Relaxed structures from a DFT study of the coincidence interface of B20 CoSi(001) with bcc Ta(110)

They can include metastable forms and reference structures, such as a clean host or a free molecule. Learned potentials proposed many of the starting structures, and made any amorphous part.

A slab (Co72Si72Ta60, net moment 0.4 μB), relaxed in r2SCAN with the first 39 atoms held:
204
Lattice="8.7644 0 0 -4.3822 13.1466 0 0 0 34.2461" pbc="T T F"
Ta 6.814 1.23 13.626
Ta 3.39 11.872 13.638
Ta 4.036 1.223 13.727
Ta 3.067 3.836 13.733
Ta -1.591 9.248 13.689
Ta 0.177 3.867 13.837
Ta 2.211 6.533 13.784
Ta -0.606 6.578 13.812
Ta 4.35 9.303 13.767
Ta 0.454 11.748 13.845
Ta -2.513 11.923 13.833
Ta 1.081 1.313 13.945
Ta 1.364 9.167 13.932
Ta 6.048 3.891 14.027
Ta 5.11 6.6 14.098
Co 3.884 13.134 15.745
Si 7.485 2.252 15.814
Si 2.817 10.682 15.796
Si -1.36 10.786 15.833
Co -0.665 13.049 15.836
Si 2.891 2.192 15.863
Co 3.928 4.419 15.916
Co 3.657 8.494 15.924
Co -0.564 8.584 15.887
Co -0.596 4.449 15.993
Si 2.978 6.429 16.146
Si -1.608 6.481 16.065
Si 1.626 13.064 16.101
Si -2.849 8.643 16.16
Co 5.139 2.089 16.463
Si 1.641 4.307 16.46
Co 5.042 10.828 16.491
Si -2.805 13.02 16.519
Co 0.769 2.182 16.729
Si 5.997 4.259 16.737
Co 0.708 6.452 16.741
Si 1.542 8.58 16.657
Co 0.722 10.879 16.674
Co 5.092 6.525 16.908
Ta 1.498 13.144 6.85
Ta -0.847 2.617 6.882
Ta 2.087 2.63 6.884
Ta 4.997 2.624 6.88
Ta -1.718 5.246 6.903
Ta 1.206 5.247 6.896
Ta 4.126 5.239 6.908
Ta 0.319 7.85 6.888
Ta -2.589 7.858 6.893
Ta 3.243 7.858 6.898
Ta -3.476 10.481 6.862
Ta -0.554 10.478 6.869
Ta 2.38 10.505 6.868
Ta -4.355 13.118 6.852
Ta -1.42 13.132 6.86
Ta 1.062 1.303 9.09
Ta 3.977 1.3 9.111
Ta 6.897 1.307 9.097
Ta 0.181 3.929 9.139
Ta -1.573 9.177 9.129
Ta 1.353 9.174 9.114
Ta 4.274 9.166 9.126
Ta -2.453 11.815 9.088
Ta 0.467 11.802 9.084
Ta 3.394 11.805 9.101
Ta 3.108 3.936 9.162
Ta 6.022 3.94 9.156
Ta -0.699 6.55 9.171
Ta 2.225 6.556 9.156
Ta 5.15 6.551 9.162
Ta 0.067 0.015 11.418
Ta -0.854 2.623 11.438
Ta -3.45 10.498 11.44
Ta -0.533 10.509 11.422
Ta -1.436 13.106 11.427
Ta 1.458 13.112 11.39
Ta 2.059 2.586 11.461
Ta 5.008 2.643 11.5
Ta 1.202 5.244 11.474
Ta 4.149 5.278 11.545
Ta 6.151 7.823 11.499
Ta 0.335 7.884 11.5
Ta 3.254 7.87 11.499
Ta 2.358 10.467 11.458
Ta -1.723 5.218 11.554
Co 7.272 1.153 17.897
Co -1.519 9.894 17.941
Si 3.776 12.169 17.928
Co 2.925 1.187 17.957
Si 3.826 3.376 18.043
Co 2.904 9.937 17.982
Si -0.61 12.158 18.011
Si -0.595 3.413 18.093
Co 2.9 5.479 18.13
Co -1.491 5.571 18.145
Si -0.619 7.78 18.095
Si 3.768 7.795 18.164
Si 5.158 1.189 18.747
Si 0.764 1.192 18.81
Si 0.743 9.974 18.832
Si 5.132 9.98 18.778
Co -2.761 12.104 18.846
Co 1.665 3.324 18.943
Co 6.014 3.325 18.933
Si 0.757 5.584 18.904
Co 1.661 12.1 18.885
Si 5.144 5.581 18.973
Co 1.617 7.735 18.962
Co 6.027 7.738 19.012
Co -0.545 13.03 20.144
Co 3.818 13.032 20.126
Si 2.971 2.007 20.236
Si 7.339 2.008 20.221
Co 3.826 4.236 20.231
Co -0.544 4.252 20.235
Co -0.569 8.68 20.211
Co 3.835 8.68 20.23
Si -1.445 10.803 20.208
Si 2.958 10.806 20.228
Si -1.421 6.422 20.316
Si 2.942 6.411 20.296
Si -2.793 12.981 21.019
Si 1.587 12.987 21.029
Co 0.711 2.058 21.093
Co 5.101 2.063 21.102
Si 1.593 4.203 21.087
Si 5.977 4.197 21.091
Si -2.806 8.624 21.1
Si 1.573 8.613 21.081
Co 0.703 10.852 21.09
Co 5.095 10.86 21.096
Co 0.715 6.462 21.151
Co 5.083 6.466 21.158
Co 2.904 1.144 22.378
Co 7.288 1.149 22.378
Co -1.482 5.533 22.418
Co 2.903 5.533 22.42
Co -1.478 9.942 22.39
Co 2.899 9.935 22.383
Si -0.606 12.167 22.422
Si 3.776 12.17 22.424
Si -0.6 3.382 22.454
Si 3.781 3.383 22.456
Si -0.608 7.793 22.461
Si 3.77 7.79 22.468
Si 0.767 1.201 23.243
Si 5.151 1.201 23.244
Co 1.633 3.343 23.319
Co 6.018 3.343 23.322
Si 0.766 5.587 23.276
Si 5.148 5.587 23.28
Co 1.63 7.742 23.326
Co 6.016 7.742 23.328
Si 0.76 9.982 23.251
Si 5.142 9.985 23.251
Co -2.748 12.118 23.297
Co 1.634 12.117 23.295
Co -0.546 4.274 24.597
Co 3.837 4.273 24.6
Co -0.547 8.669 24.595
Co 3.835 8.67 24.595
Co -0.547 13.043 24.576
Co 3.836 13.042 24.579
Si 2.947 2.029 24.654
Si 7.33 2.028 24.655
Si -1.437 6.42 24.671
Si 2.944 6.42 24.67
Si -1.439 10.806 24.655
Si 2.943 10.807 24.653
Co 0.698 2.057 25.479
Co 5.081 2.056 25.479
Si 1.581 4.211 25.479
Si 5.963 4.211 25.48
Co 0.697 6.443 25.492
Co 5.079 6.443 25.493
Si -2.806 8.601 25.48
Si 1.576 8.601 25.479
Co 0.696 10.83 25.478
Co 5.079 10.83 25.479
Si -2.804 12.979 25.464
Si 1.579 12.979 25.463
Co 2.94 1.125 26.755
Co 7.322 1.125 26.756
Co -1.443 5.509 26.769
Co 2.939 5.51 26.768
Co -1.444 9.898 26.76
Co 2.938 9.897 26.759
Si -0.57 3.36 27.025
Si 3.812 3.36 27.024
Si -0.573 7.75 27.029
Si 3.809 7.751 27.028
Si -0.571 12.13 27.022
Si 3.811 12.13 27.021
Si 0.798 1.129 27.641
Si 5.18 1.129 27.641
Co 1.618 3.301 27.601
Co 6 3.3 27.601
Co 1.615 7.689 27.604
Co 5.997 7.689 27.604
Si 0.796 9.9 27.644
Si 5.178 9.899 27.645
Co -2.765 12.071 27.595
Co 1.617 12.071 27.594
Si 0.798 5.511 27.652
Si 5.18 5.511 27.653

A slab (Co72Si72Ta60), relaxed in r2SCAN with the first 39 atoms held:
204
Lattice="8.7644 0 0 -4.3822 13.1466 0 0 0 34.931" pbc="T T F"
Ta 6.814 1.23 16.45
Ta -1.591 9.248 16.512
Ta 3.39 11.872 16.461
Ta 4.036 1.223 16.551
Ta 3.067 3.836 16.557
Ta 2.211 6.533 16.608
Ta -0.606 6.578 16.636
Ta 4.35 9.303 16.591
Ta 0.177 3.867 16.661
Ta 0.454 11.748 16.669
Ta -2.513 11.923 16.657
Ta 1.081 1.313 16.769
Ta 1.364 9.167 16.755
Ta 6.048 3.891 16.851
Ta 5.11 6.6 16.922
Si 7.485 2.252 18.638
Si 2.817 10.682 18.619
Co 3.884 13.134 18.569
Si 2.891 2.192 18.686
Co 3.928 4.419 18.74
Co 3.657 8.494 18.747
Co -0.564 8.584 18.71
Si -1.36 10.786 18.657
Co -0.665 13.049 18.659
Co -0.596 4.449 18.816
Si -1.608 6.481 18.889
Si 1.626 13.064 18.925
Si 2.978 6.429 18.97
Si -2.849 8.643 18.984
Co 5.139 2.089 19.287
Si 1.641 4.307 19.283
Co 5.042 10.828 19.314
Si -2.805 13.02 19.342
Si 1.542 8.58 19.481
Co 0.722 10.879 19.497
Co 0.769 2.182 19.553
Si 5.997 4.259 19.561
Co 0.708 6.452 19.565
Co 5.092 6.525 19.732
Co -0.535 10.55 6.543
Si -2.72 10.297 6.581
Si -4.269 13.013 6.606
Si 1.648 10.802 6.943
Si 0.281 8.491 6.99
Si 4.671 4.088 7.236
Si 0.035 12.617 7.246
Co -0.515 1.913 7.333
Co 4.007 10.915 7.311
Co 2.406 12.856 7.332
Si 6.01 1.876 7.383
Si 6.067 6.193 7.386
Co -1.839 8.464 7.447
Co -2.295 12.31 7.395
Si 1.628 1.487 7.454
Co 3.89 6.503 7.54
Si 4.643 8.634 7.514
Co 2.4 8.787 7.548
Co 6.832 4.001 7.604
Si 1.706 6.472 7.594
Co 3.787 1.637 7.673
Si 0.326 4.066 7.668
Co -0.528 6.293 7.747
Co 2.591 4.157 7.795
Ta -0.457 10.528 9.147
Ta -3.339 10.455 9.433
Ta -4.336 13.093 9.376
Ta 5.83 0.075 9.497
Ta 2.513 10.553 9.515
Ta 2.944 0.043 9.565
Ta 6.122 7.74 9.628
Ta 0.323 7.87 9.613
Ta 7.83 2.537 9.68
Ta 1.989 2.694 9.727
Ta 4.917 2.73 9.692
Ta 4.1 5.286 9.711
Ta 3.203 7.848 9.734
Ta -1.692 5.178 9.778
Ta 1.158 5.296 9.888
Ta -1.541 9.225 11.834
Ta -2.44 11.808 11.838
Ta 0.473 11.791 11.797
Ta 3.41 11.826 11.824
Ta 1.033 1.256 11.898
Ta 3.952 1.266 11.94
Ta 1.395 9.226 11.882
Ta 4.31 9.234 11.935
Ta 6.871 1.271 11.965
Ta -0.709 6.6 12.04
Ta 5.144 6.586 12.041
Ta 0.139 3.913 12.088
Ta 3.089 3.935 12.069
Ta 5.991 3.927 12.064
Ta 2.229 6.598 12.097
Ta -3.43 10.505 14.231
Ta -0.522 10.522 14.188
Ta 2.373 10.498 14.228
Ta -4.328 13.126 14.21
Ta -1.437 13.086 14.225
Ta 1.449 13.1 14.185
Ta 2.041 2.564 14.302
Ta 4.996 2.63 14.345
Ta 7.9 2.59 14.286
Ta 1.193 5.258 14.339
Ta -2.596 7.858 14.305
Ta 0.344 7.928 14.324
Ta 3.271 7.911 14.334
Ta -1.734 5.228 14.407
Ta 4.156 5.289 14.399
Co 7.277 1.164 20.717
Co 2.931 1.182 20.777
Co -1.512 9.895 20.759
Co 2.915 9.929 20.802
Si -0.595 12.157 20.84
Si 3.773 12.171 20.752
Si -0.589 3.409 20.92
Si 3.827 3.374 20.868
Si -0.621 7.779 20.921
Co 2.905 5.482 20.953
Co -1.481 5.563 20.967
Si 3.783 7.794 20.994
Si 0.769 1.195 21.631
Si 5.166 1.18 21.565
Si 5.139 9.969 21.598
Si 0.763 5.576 21.725
Si 0.753 9.978 21.653
Co -2.756 12.099 21.661
Co 1.663 12.101 21.706
Co 1.67 3.326 21.762
Co 6.017 3.324 21.753
Si 5.15 5.584 21.793
Co 1.623 7.729 21.778
Co 6.036 7.739 21.834
Si 7.346 2.003 23.039
Co -0.554 8.677 23.034
Si -1.439 10.799 23.03
Si 2.961 10.806 23.046
Co -0.545 13.031 22.968
Co 3.834 13.029 22.951
Si 2.974 2.008 23.055
Co 3.837 4.238 23.055
Co -0.546 4.252 23.06
Si -1.42 6.422 23.142
Si 2.949 6.411 23.124
Co 3.83 8.678 23.057
Si -2.79 12.98 23.832
Si 1.592 12.985 23.836
Co 0.716 2.058 23.911
Co 5.106 2.059 23.914
Si 1.596 4.203 23.899
Si 5.98 4.198 23.908
Si -2.805 8.622 23.909
Si 1.579 8.613 23.897
Co 0.709 10.846 23.908
Co 5.1 10.851 23.906
Co 0.719 6.456 23.967
Co 5.09 6.455 23.982
Co 2.901 1.145 25.193
Co 7.284 1.147 25.192
Co -1.484 5.533 25.245
Co 2.895 5.53 25.243
Co -1.482 9.936 25.206
Co 2.898 9.935 25.205
Si -0.601 12.159 25.246
Si 3.782 12.161 25.245
Si -0.596 3.374 25.285
Si 3.786 3.374 25.286
Si -0.602 7.784 25.294
Si 3.775 7.781 25.298
Si 0.77 1.207 26.068
Si 5.152 1.207 26.069
Co 1.647 3.358 26.103
Co 6.029 3.357 26.105
Si 0.765 5.593 26.108
Si 5.147 5.592 26.113
Co 1.641 7.756 26.108
Co 6.027 7.757 26.111
Si 0.761 9.986 26.077
Si 5.143 9.987 26.077
Co -2.737 12.132 26.07
Co 1.647 12.132 26.069
Co -0.597 4.269 27.393
Co 3.785 4.268 27.394
Co -0.6 8.67 27.39
Co 3.782 8.67 27.391
Co -0.598 13.041 27.359
Co 3.784 13.042 27.358
Si 2.944 2.039 27.601
Si 7.326 2.039 27.603
Si -1.439 6.432 27.618
Si 2.943 6.432 27.617
Si -1.444 10.822 27.595
Si 2.939 10.822 27.594
Co 0.749 2.1 28.166
Co 5.131 2.099 28.168
Si 1.557 4.303 28.228
Si 5.939 4.302 28.232
Co 0.749 6.494 28.189
Co 5.131 6.494 28.191
Si -2.829 8.704 28.226
Si 1.553 8.703 28.225
Co 0.745 10.882 28.162
Co 5.127 10.883 28.163
Si -2.825 13.069 28.2
Si 1.557 13.069 28.2

A slab (Co72Si72Ta60, net moment 1.2 μB), relaxed in r2SCAN with the first 39 atoms held:
204
Lattice="8.7644 0 0 -4.3822 13.1466 0 0 0 34.931" pbc="T T F"
Ta 6.814 1.23 16.45
Ta -1.591 9.248 16.512
Ta 3.39 11.872 16.461
Ta 4.036 1.223 16.551
Ta 3.067 3.836 16.557
Ta 2.211 6.533 16.608
Ta -0.606 6.578 16.636
Ta 4.35 9.303 16.591
Ta 0.177 3.867 16.661
Ta 0.454 11.748 16.669
Ta -2.513 11.923 16.657
Ta 1.081 1.313 16.769
Ta 1.364 9.167 16.755
Ta 6.048 3.891 16.851
Ta 5.11 6.6 16.922
Si 7.485 2.252 18.638
Si 2.817 10.682 18.619
Co 3.884 13.134 18.569
Si 2.891 2.192 18.686
Co 3.928 4.419 18.74
Co 3.657 8.494 18.747
Co -0.564 8.584 18.71
Si -1.36 10.786 18.657
Co -0.665 13.049 18.659
Co -0.596 4.449 18.816
Si -1.608 6.481 18.889
Si 1.626 13.064 18.925
Si 2.978 6.429 18.97
Si -2.849 8.643 18.984
Co 5.139 2.089 19.287
Si 1.641 4.307 19.283
Co 5.042 10.828 19.314
Si -2.805 13.02 19.342
Si 1.542 8.58 19.481
Co 0.722 10.879 19.497
Co 0.769 2.182 19.553
Si 5.997 4.259 19.561
Co 0.708 6.452 19.565
Co 5.092 6.525 19.732
Co -0.663 10.597 6.48
Si -2.835 10.329 6.6
Si 4.413 13.027 6.572
Si 1.561 10.775 6.926
Si 0.225 8.574 6.996
Co 8.062 1.943 7.11
Si 4.518 4.004 7.233
Co 3.919 10.923 7.33
Si -0.054 12.629 7.303
Co 2.311 12.835 7.293
Si 5.874 1.829 7.369
Si 1.536 6.565 7.427
Co -2.391 12.358 7.41
Si 5.908 6.211 7.477
Co 3.693 6.407 7.529
Si 4.61 8.547 7.501
Co -1.883 8.55 7.499
Co 2.379 8.777 7.509
Si 1.43 1.567 7.572
Si 0.135 4.105 7.623
Co 3.644 1.642 7.684
Co 2.404 4.031 7.7
Co 6.65 3.996 7.662
Co -0.651 6.327 7.717
Ta -0.528 10.539 9.212
Ta -3.401 10.45 9.428
Ta 4.369 13.058 9.38
Ta 5.795 0.052 9.503
Ta 2.442 10.532 9.505
Ta 2.894 0.036 9.589
Ta 7.88 2.517 9.613
Ta 0.306 7.89 9.599
Ta 4.956 2.689 9.71
Ta 4.206 5.249 9.68
Ta 1.253 5.313 9.748
Ta 3.194 7.822 9.705
Ta 6.141 7.77 9.669
Ta 2.046 2.699 9.81
Ta -1.632 5.191 9.785
Ta -2.467 11.796 11.848
Ta 0.446 11.78 11.813
Ta 3.383 11.813 11.821
Ta 1.017 1.247 11.926
Ta 6.881 1.275 11.941
Ta -1.549 9.219 11.855
Ta 1.385 9.212 11.882
Ta 4.289 9.217 11.925
Ta 3.958 1.264 11.963
Ta 0.179 3.915 12.035
Ta -0.679 6.595 12.04
Ta 5.169 6.579 12.042
Ta 3.122 3.944 12.086
Ta 6.024 3.925 12.06
Ta 2.243 6.589 12.066
Ta -3.444 10.498 14.23
Ta -0.53 10.517 14.193
Ta 2.364 10.49 14.227
Ta -4.337 13.124 14.209
Ta -1.443 13.084 14.234
Ta 1.446 13.099 14.184
Ta -0.854 2.594 14.273
Ta 2.048 2.569 14.304
Ta 1.202 5.26 14.322
Ta -2.598 7.855 14.311
Ta 0.346 7.924 14.326
Ta 3.267 7.905 14.324
Ta 5.006 2.629 14.35
Ta -1.714 5.226 14.399
Ta 4.163 5.289 14.399
Co 7.274 1.151 20.718
Co 2.927 1.189 20.784
Co -1.517 9.891 20.764
Co 2.91 9.937 20.809
Si -0.608 12.157 20.834
Si 3.777 12.166 20.755
Si -0.597 3.412 20.916
Si 3.83 3.375 20.865
Si -0.617 7.779 20.917
Co 2.902 5.476 20.955
Co -1.489 5.572 20.972
Si 3.769 7.796 20.988
Si 0.767 1.19 21.633
Si 5.16 1.19 21.563
Si 5.133 9.979 21.596
Si 0.76 5.586 21.725
Si 0.747 9.973 21.653
Co -2.755 12.101 21.673
Co 1.653 12.1 21.722
Co 1.664 3.323 21.771
Co 6.017 3.322 21.759
Si 5.146 5.578 21.795
Co 1.623 7.732 21.788
Co 6.025 7.735 21.842
Si 7.343 2.003 23.045
Co -0.559 8.678 23.035
Si -1.442 10.797 23.034
Co -0.522 13.032 22.975
Co 3.831 13.032 22.953
Si 2.979 2.008 23.057
Co 3.834 4.239 23.057
Co -0.525 4.252 23.063
Si -1.414 6.422 23.144
Si 2.946 6.407 23.126
Co 3.856 8.678 23.062
Si 2.966 10.805 23.05
Si -2.795 12.974 23.84
Co 0.718 2.065 23.923
Co 5.101 2.057 23.937
Si 1.604 4.205 23.915
Si 5.979 4.193 23.912
Si -2.795 8.623 23.928
Si 1.573 8.608 23.902
Co 5.093 10.847 23.93
Co 0.711 10.855 23.916
Si 1.6 12.988 23.857
Co 0.718 6.453 23.985
Co 5.093 6.466 23.989
Co 2.906 1.127 25.187
Co 7.292 1.142 25.205
Co -1.483 5.516 25.243
Co -1.473 9.93 25.221
Co 2.901 9.915 25.203
Si -0.581 3.372 25.307
Si 3.799 3.377 25.306
Co 2.904 5.525 25.255
Si -0.589 7.784 25.312
Si 3.79 7.776 25.322
Si -0.585 12.154 25.273
Si 3.795 12.164 25.268
Si 0.785 1.205 26.091
Si 5.168 1.203 26.094
Co 1.665 3.353 26.124
Co 6.044 3.357 26.125
Si 0.782 5.59 26.13
Si 5.162 5.59 26.135
Co 1.655 7.759 26.13
Co 6.045 7.753 26.135
Si 0.776 9.984 26.102
Si 5.16 9.984 26.105
Co -2.723 12.132 26.093
Co 1.665 12.126 26.095
Co -0.58 4.292 27.405
Co 3.802 4.289 27.41
Co -0.584 8.69 27.405
Co 3.798 8.693 27.403
Co -0.581 13.063 27.374
Co 3.802 13.061 27.377
Si 2.93 2.054 27.667
Si 7.312 2.052 27.658
Si -1.453 6.446 27.681
Si 2.929 6.445 27.671
Si -1.459 10.835 27.655
Si 2.924 10.838 27.665
Co 0.741 2.113 28.228
Co 5.125 2.111 28.229
Co 0.742 6.506 28.247
Co 5.123 6.508 28.25
Co 0.736 10.893 28.225
Co 5.12 10.893 28.226
Si 1.562 4.288 28.289
Si 5.944 4.289 28.292
Si -2.824 8.687 28.29
Si 1.557 8.688 28.287
Si -2.821 13.057 28.263
Si 1.562 13.054 28.265
